Relaxed structures from a DFT study of these cases:
- a Si dangling bond (backed by three C) with N in place of the Si near the interface of Al2O3 on 4H-SiC(0001)
- a Si dangling bond (backed by three C) near the interface of Al2O3 on 4H-SiC(0001)

They can include metastable forms and reference structures, such as a clean host or a free molecule. Learned potentials proposed many of the starting structures, and made any amorphous part.

A periodic cell (Al50C75H3NO81Si74, charge -1, net moment 1 μB), relaxed in HSE06:
284
Lattice="11.0974 0 0 -0.4268 11.0892 0 0.2194 0.2714 24.2736" pbc="T T T"
C 8.164 0.788 0.124
C 10.314 3.075 0.224
C 7.301 3.739 0.216
C 4.27 4.431 0.182
C 6.473 6.648 0.229
C 0.423 8.2 0.21
C 5.572 9.619 0.186
C 0.044 0.083 0.289
C 5.162 1.511 0.321
C 3.417 7.51 0.282
C 8.665 8.904 0.256
C 2.575 10.473 0.274
C 2.203 2.33 0.372
C 1.278 5.229 0.37
C 9.447 5.972 0.431
Si 6.471 0.258 0.811
Si 8.594 2.513 0.798
Si 4.726 6.185 0.777
Si 6.881 8.394 0.801
Si 0.447 1.833 0.887
Si 5.595 3.263 0.853
Si 7.718 5.442 0.912
Si 1.69 7.009 0.876
Si 3.906 9.204 0.911
Si 0.861 9.892 0.889
Si 8.988 10.673 0.862
Si 3.477 1.066 0.99
Si 2.623 4.049 1.007
Si 9.901 7.693 0.996
Si 10.694 4.734 1.059
C 6.457 0.291 2.726
C 8.588 2.516 2.725
C 4.724 6.221 2.71
C 6.894 8.433 2.717
C 3.461 1.054 2.829
C 0.48 1.799 2.777
C 5.591 3.265 2.753
C 2.606 4.022 2.849
C 7.721 5.465 2.794
C 1.737 6.964 2.78
C 9.87 7.701 2.849
C 3.876 9.201 2.782
C 0.902 9.92 2.778
C 9.011 10.661 2.756
C 10.706 4.736 2.886
Si 1.745 0.553 3.423
Si 9.858 1.297 3.398
Si 6.88 2.023 3.371
Si 3.901 2.786 3.443
Si 8.985 4.228 3.439
Si 6.006 4.992 3.397
Si 3.034 5.757 3.425
Si 8.148 7.199 3.415
Si 5.172 7.945 3.366
Si 2.172 8.689 3.423
Si 10.288 9.436 3.426
Si 7.304 10.158 3.382
Si 4.331 10.907 3.42
Si 0.9 3.507 3.466
Si 0.049 6.472 3.472
C 1.751 0.554 5.303
C 9.863 1.298 5.29
C 6.87 2.027 5.273
C 3.892 2.778 5.319
C 0.905 3.509 5.332
C 8.997 4.239 5.321
C 6.01 4.995 5.29
C 3.034 5.745 5.311
C 0.046 6.465 5.345
C 8.148 7.208 5.302
C 5.165 7.949 5.272
C 2.172 8.689 5.314
C 10.288 9.436 5.31
C 7.299 10.16 5.277
C 4.315 10.906 5.299
Si 6.446 0.302 5.918
Si 3.458 1.049 5.938
Si 0.478 1.784 5.939
Si 8.57 2.514 5.931
Si 5.602 3.268 5.929
Si 7.72 5.482 5.93
Si 4.741 6.231 5.933
Si 9.858 7.706 5.938
Si 6.867 8.441 5.922
Si 3.886 9.182 5.931
Si 0.895 9.926 5.949
Si 9.001 10.664 5.923
Si 2.611 4.014 5.952
Si 10.712 4.73 5.96
Si 1.752 6.965 5.96
C 6.433 0.297 7.796
C 3.457 1.052 7.805
C 0.496 1.788 7.799
C 8.566 2.511 7.81
C 5.608 3.273 7.811
C 2.612 4.017 7.82
C 10.714 4.72 7.841
C 7.735 5.488 7.806
C 4.746 6.233 7.816
C 1.746 6.963 7.84
C 9.861 7.705 7.811
C 6.865 8.442 7.805
C 3.876 9.185 7.821
C 0.89 9.93 7.835
C 8.998 10.665 7.801
Si 11.133 0.101 8.444
Si 8.123 0.784 8.439
Si 5.163 1.544 8.437
Si 10.296 2.959 8.44
Si 8.575 8.935 8.436
Si 2.198 2.292 8.517
Si 7.316 3.774 8.454
Si 4.322 4.502 8.454
Si 1.33 5.224 8.471
Si 9.445 5.975 8.451
Si 6.459 6.714 8.456
Si 3.458 7.459 8.459
Si 0.465 8.204 8.464
Si 5.585 9.666 8.461
Si 2.599 10.439 8.464
C 11.073 0.248 10.343
C 8.087 0.758 10.332
C 5.201 1.551 10.304
C 2.319 2.342 10.323
C 10.315 2.772 10.327
C 4.362 4.526 10.341
C 9.492 5.951 10.318
C 6.485 6.711 10.336
C 3.45 7.457 10.35
C 8.579 8.927 10.31
C 7.347 3.794 10.366
C 1.338 5.219 10.37
C 0.468 8.246 10.357
C 5.572 9.65 10.365
C 2.601 10.464 10.364
Si 3.469 1.131 10.95
Si 8.547 2.465 10.891
Si 5.635 3.273 10.906
Si 2.645 3.989 10.93
Si 10.737 4.615 10.94
Si 4.776 6.24 10.942
Si 3.852 9.184 10.947
Si 8.968 10.656 10.903
Si 6.388 0.29 10.976
N 11.031 1.612 10.971
Si 7.806 5.537 11.027
Si 1.737 6.953 10.961
Si 9.869 7.709 10.956
Si 6.874 8.424 10.992
Si 0.875 10.021 10.971
H 4.747 6.236 12.434
O 10.588 4.637 12.518
O 9.044 10.687 12.538
O 6.176 0.329 12.611
O 3.658 1.188 12.648
O 8.439 2.416 12.557
O 5.65 3.204 12.583
O 2.824 4.052 12.626
O 1.821 6.916 12.623
O 9.751 7.893 12.61
O 6.916 8.287 12.592
O 3.729 9.265 12.605
O 0.877 9.759 12.613
O 8.006 5.714 12.657
Al 4.066 2.93 13.523
Al 8.12 7.419 13.539
Al 4.23 10.849 13.453
Al 2.028 8.506 13.645
Al 9.579 1.053 13.669
Al 6.921 2.358 13.745
Al 9.39 4.072 13.653
Al 10.143 9.449 13.663
Al 2.577 5.41 13.919
O 10.366 2.597 14.093
O 10.448 11.118 14.402
O 7.979 1.028 14.588
O 5.172 1.991 14.638
O 7.77 3.763 14.581
O 8.701 8.892 14.612
O 2.726 10.129 14.601
O 3.957 4.4 14.729
O 2.886 7.075 14.713
O 0.485 8.801 14.758
Al 1.063 10.998 14.835
O 2.012 1.616 14.914
Al 0.721 2.769 15.034
O 1.292 4.524 14.953
O 9.794 5.194 15.051
O 7.65 6.808 15.236
O 5.131 10.517 15.152
Al 7.992 5.13 15.705
Al 6.702 11.192 15.764
Al 0.17 5.465 15.964
Al 3.812 9.625 16.061
Al 4.754 1.354 16.219
Al 8.156 8.376 16.209
Al 4.451 4.376 16.41
Al 2.842 7.157 16.466
O 10.952 2.392 16.628
O 0.972 6.889 16.594
Al 0.375 8.617 16.577
O 0.571 10.645 16.615
O 6.232 4.369 16.764
O 4.531 8.014 16.817
O 2.308 8.873 16.85
O 6.409 1.375 16.895
O 7.365 10.01 16.886
O 3.466 11.121 17.04
O 4.057 2.755 17.124
O 9.708 8.453 17.149
O 8.897 5.066 17.314
O 3.258 5.531 17.262
Al 0.228 0.928 17.526
O 0.36 4.701 17.632
Al 6.849 2.942 17.688
Al 10.045 3.568 17.745
O 7.292 7.448 17.71
Al 1.911 10.43 17.852
O 8.53 2.631 18.086
Al 5.63 7.785 18.193
O 1.828 1.085 18.372
Al 1.891 5.156 18.41
Al 8.64 6.473 18.352
O 9.653 11.237 18.53
Al 3.273 2.087 18.552
O 0.579 9.058 18.633
Al 7.129 10.317 18.67
O 5.551 9.481 18.89
Al 9.899 9.057 18.966
O 10.621 2.638 19.248
O 2.38 3.537 19.194
O 2.696 9.985 19.347
Al 9.152 1.467 19.392
O 6.163 3.458 19.362
O 9.813 7.235 19.419
O 7.372 0.812 19.548
O 4.595 1.182 19.486
O 5.361 6.461 19.512
O 8.198 9.311 19.609
O 1.699 6.421 19.682
Al 4.306 10.463 19.67
O 8.13 5.512 19.762
Al 1.78 8.416 19.84
Al 6.474 5.115 19.941
Al 1.011 2.832 20.11
Al 5.915 2.049 20.452
O 3.373 8.118 20.618
Al 9.424 6.289 20.922
O 10.207 9.695 20.972
O 1.514 1.365 21.051
Al 4.429 6.884 21.056
O 9.611 1.152 21.2
O 0.689 4.171 21.201
Al 1.506 5.807 21.426
Al 8.514 9.189 21.41
O 4.506 10.315 21.437
Al 11.148 0.262 21.498
O 1.368 9.082 21.527
O 4.419 2.553 21.614
O 3.425 5.466 21.607
O 11.019 6.84 21.73
O 8.275 7.399 21.708
O 7.202 2.339 21.791
O 6.448 5.146 21.78
O 5.723 7.87 21.859
O 9.246 4.695 22.016
Al 3.024 9.325 22.048
O 7.26 10.355 21.97
Al 2.983 1.442 22.133
Al 8.254 0.939 22.381
Al 7.656 3.957 22.523
Al -0.016 8.526 22.53
Al 5.744 9.589 22.495
Al 3.939 4.062 22.627
Al 6.883 6.783 22.575
Al 10.841 4.217 22.741
O 2.755 10.961 23.046
O 3.529 8.057 23.145
O 9.348 9.136 23.132
O 0.373 0.34 23.15
O 2.607 2.814 23.191
O 1.225 5.267 23.229
H 5.357 1.779 23.502
H 9.717 6.291 23.617

A periodic cell (Al50C75H3NO81Si74, charge -2), relaxed in HSE06:
284
Lattice="11.0974 0 0 -0.4268 11.0892 0 0.2194 0.2714 24.2736" pbc="T T T"
C 8.163 0.786 0.125
C 10.313 3.072 0.223
C 7.3 3.736 0.216
C 4.268 4.428 0.183
C 6.472 6.645 0.229
C 0.42 8.198 0.211
C 5.57 9.616 0.186
C 0.042 0.08 0.292
C 5.16 1.508 0.323
C 3.414 7.507 0.282
C 8.663 8.901 0.258
C 2.573 10.47 0.275
C 2.201 2.327 0.374
C 1.276 5.227 0.371
C 9.446 5.969 0.433
Si 6.47 0.255 0.816
Si 8.593 2.51 0.802
Si 4.724 6.182 0.78
Si 6.879 8.39 0.805
Si 0.446 1.829 0.892
Si 5.593 3.26 0.857
Si 7.717 5.438 0.916
Si 1.687 7.007 0.88
Si 3.904 9.2 0.914
Si 0.859 9.889 0.895
Si 8.986 10.669 0.867
Si 3.475 1.063 0.993
Si 2.62 4.045 1.011
Si 9.899 7.69 1.001
Si 10.692 4.73 1.063
C 6.455 0.286 2.728
C 8.586 2.51 2.727
C 4.721 6.215 2.711
C 6.891 8.427 2.719
C 3.457 1.049 2.831
C 0.477 1.794 2.78
C 5.589 3.26 2.755
C 7.718 5.46 2.796
C 1.733 6.96 2.783
C 3.872 9.195 2.783
C 0.898 9.916 2.781
C 9.008 10.656 2.759
C 2.603 4.017 2.852
C 10.704 4.73 2.889
C 9.868 7.695 2.852
Si 1.741 0.548 3.433
Si 9.855 1.291 3.407
Si 6.878 2.018 3.378
Si 3.898 2.78 3.449
Si 8.984 4.222 3.447
Si 6.003 4.986 3.402
Si 3.031 5.752 3.431
Si 8.146 7.193 3.421
Si 5.169 7.939 3.372
Si 2.167 8.685 3.432
Si 10.285 9.431 3.436
Si 7.302 10.152 3.39
Si 4.328 10.901 3.424
Si 0.896 3.5 3.476
Si 0.045 6.465 3.481
C 1.745 0.547 5.311
C 9.859 1.29 5.296
C 6.869 2.019 5.277
C 3.889 2.771 5.321
C 0.901 3.499 5.339
C 8.995 4.23 5.326
C 6.007 4.987 5.292
C 3.03 5.739 5.314
C 8.145 7.199 5.305
C 5.161 7.941 5.273
C 2.165 8.685 5.321
C 10.285 9.428 5.317
C 7.297 10.152 5.28
C 4.31 10.898 5.298
C 0.043 6.454 5.351
Si 6.441 0.293 5.923
Si 3.454 1.041 5.947
Si 8.57 2.505 5.948
Si 5.599 3.259 5.937
Si 7.718 5.473 5.939
Si 4.738 6.223 5.94
Si 9.855 7.697 5.949
Si 6.865 8.433 5.929
Si 3.881 9.175 5.938
Si 9 10.657 5.941
Si 0.47 1.774 5.96
Si 2.608 4.006 5.961
Si 10.708 4.717 5.978
Si 1.749 6.958 5.969
Si 0.887 9.923 5.97
C 6.425 0.285 7.792
C 3.453 1.042 7.806
C 0.492 1.777 7.816
C 8.572 2.499 7.822
C 5.606 3.263 7.812
C 2.61 4.009 7.821
C 7.733 5.476 7.809
C 4.744 6.223 7.819
C 1.744 6.955 7.843
C 9.859 7.695 7.815
C 6.862 8.429 7.805
C 3.872 9.175 7.822
C 8.998 10.657 7.813
C 10.711 4.704 7.857
C 0.88 9.927 7.857
Si 8.115 0.772 8.444
Si 5.158 1.534 8.444
Si 8.571 8.925 8.449
Si 11.127 0.105 8.507
Si 2.196 2.283 8.535
Si 10.303 2.941 8.496
Si 7.316 3.76 8.468
Si 4.318 4.49 8.462
Si 1.33 5.214 8.48
Si 9.444 5.963 8.461
Si 6.46 6.7 8.464
Si 3.456 7.449 8.464
Si 0.462 8.196 8.476
Si 5.583 9.654 8.464
Si 2.597 10.432 8.475
C 8.07 0.737 10.318
C 5.205 1.538 10.307
C 2.346 2.342 10.316
C 4.364 4.521 10.345
C 9.495 5.939 10.322
C 6.486 6.692 10.344
C 8.565 8.903 10.312
C 11.056 0.212 10.403
C 10.303 2.788 10.378
C 7.339 3.777 10.366
C 1.35 5.216 10.37
C 3.453 7.448 10.353
C 0.469 8.236 10.362
C 5.573 9.629 10.363
C 2.613 10.455 10.369
Si 3.471 1.131 10.948
Si 8.574 2.435 10.88
Si 5.64 3.264 10.905
Si 2.649 3.977 10.926
Si 10.753 4.603 10.946
Si 4.778 6.228 10.944
Si 3.855 9.173 10.949
Si 8.967 10.654 10.902
Si 6.387 0.272 10.969
Si 7.812 5.508 11.027
Si 1.739 6.943 10.961
Si 9.863 7.7 10.957
Si 6.879 8.405 10.995
Si 0.878 10.023 10.97
N 10.705 1.515 11.174
H 4.745 6.229 12.437
O 8.425 2.468 12.545
O 10.624 4.691 12.526
O 8.986 10.594 12.54
O 6.164 0.284 12.598
O 5.66 3.204 12.583
O 2.831 4.052 12.626
O 1.835 6.9 12.626
O 9.755 7.878 12.614
O 6.912 8.251 12.596
O 3.725 9.249 12.611
O 0.908 9.734 12.605
O 3.662 1.188 12.654
O 8.035 5.679 12.667
Al 9.691 1.129 13.408
Al 4.226 10.845 13.438
Al 4.081 2.941 13.519
Al 8.137 7.418 13.538
Al 9.385 4.13 13.627
Al 2.027 8.511 13.629
Al 10.127 9.471 13.64
Al 6.96 2.385 13.756
Al 2.578 5.427 13.898
O 10.372 2.655 14.068
O 10.494 11.168 14.285
O 8.016 1.047 14.527
O 5.193 2.027 14.644
O 7.782 3.79 14.602
O 8.717 8.893 14.62
O 2.732 10.147 14.601
O 3.963 4.423 14.723
O 2.887 7.094 14.713
O 0.477 8.809 14.747
Al 1.074 11.028 14.799
O 2.018 1.643 14.926
Al 0.717 2.791 15.013
O 1.301 4.545 14.955
O 9.797 5.243 15.047
O 7.64 6.824 15.241
O 5.129 10.561 15.164
Al 8.006 5.153 15.704
Al 6.752 11.22 15.709
Al 0.177 5.485 15.954
Al 3.812 9.646 16.059
Al 4.789 1.341 16.202
Al 8.155 8.389 16.204
Al 4.456 4.378 16.398
Al 2.842 7.17 16.461
Al 0.37 8.631 16.549
O 10.948 2.411 16.619
O 0.975 6.905 16.601
O 0.56 10.658 16.59
O 6.23 4.39 16.778
O 4.529 8.032 16.819
O 2.305 8.89 16.846
O 6.442 1.383 16.884
O 7.371 10.027 16.866
O 4.08 2.752 17.114
O 3.468 11.137 17.052
O 9.709 8.459 17.151
O 8.903 5.082 17.316
O 3.263 5.541 17.26
Al 0.223 0.94 17.497
O 0.362 4.716 17.628
Al 6.854 2.954 17.674
Al 10.049 3.582 17.737
O 7.295 7.463 17.716
Al 1.9 10.437 17.843
O 8.533 2.653 18.094
Al 5.631 7.797 18.189
Al 8.645 6.489 18.348
O 1.817 1.091 18.364
Al 1.896 5.163 18.399
Al 3.278 2.081 18.523
O 9.65 11.256 18.517
O 0.578 9.08 18.635
Al 7.132 10.337 18.648
O 5.557 9.494 18.886
Al 9.898 9.068 18.954
O 10.622 2.654 19.249
O 2.387 3.537 19.179
O 2.695 9.992 19.342
Al 9.156 1.484 19.387
O 6.168 3.465 19.362
O 9.814 7.25 19.423
O 7.373 0.825 19.547
O 4.595 1.188 19.486
O 5.364 6.47 19.512
O 8.2 9.334 19.601
O 1.7 6.424 19.681
Al 4.306 10.47 19.662
O 8.134 5.525 19.759
Al 1.779 8.426 19.834
Al 6.478 5.121 19.933
Al 1.021 2.834 20.098
Al 5.923 2.052 20.442
O 3.372 8.121 20.615
Al 9.424 6.297 20.92
O 10.207 9.703 20.976
O 1.515 1.368 21.05
Al 4.429 6.887 21.053
O 9.612 1.16 21.2
O 0.698 4.169 21.2
Al 1.506 5.809 21.423
Al 8.513 9.197 21.402
O 4.504 10.316 21.434
Al 11.148 0.27 21.499
O 1.367 9.082 21.526
O 4.421 2.554 21.617
O 3.427 5.468 21.607
O 11.018 6.843 21.73
O 8.271 7.407 21.703
O 7.203 2.342 21.792
O 6.453 5.152 21.776
O 5.721 7.874 21.86
O 9.249 4.697 22.014
Al 3.024 9.325 22.046
O 7.259 10.36 21.969
Al 2.987 1.443 22.131
Al 8.254 0.944 22.382
Al 7.657 3.96 22.523
Al -0.018 8.531 22.531
Al 5.744 9.594 22.495
Al 3.937 4.061 22.628
Al 6.883 6.787 22.574
Al 10.845 4.215 22.739
O 2.755 10.961 23.045
O 3.523 8.054 23.144
O 9.344 9.135 23.133
O 0.371 0.335 23.152
O 2.605 2.811 23.191
O 1.225 5.268 23.228
H 5.355 1.776 23.504
H 9.716 6.288 23.62
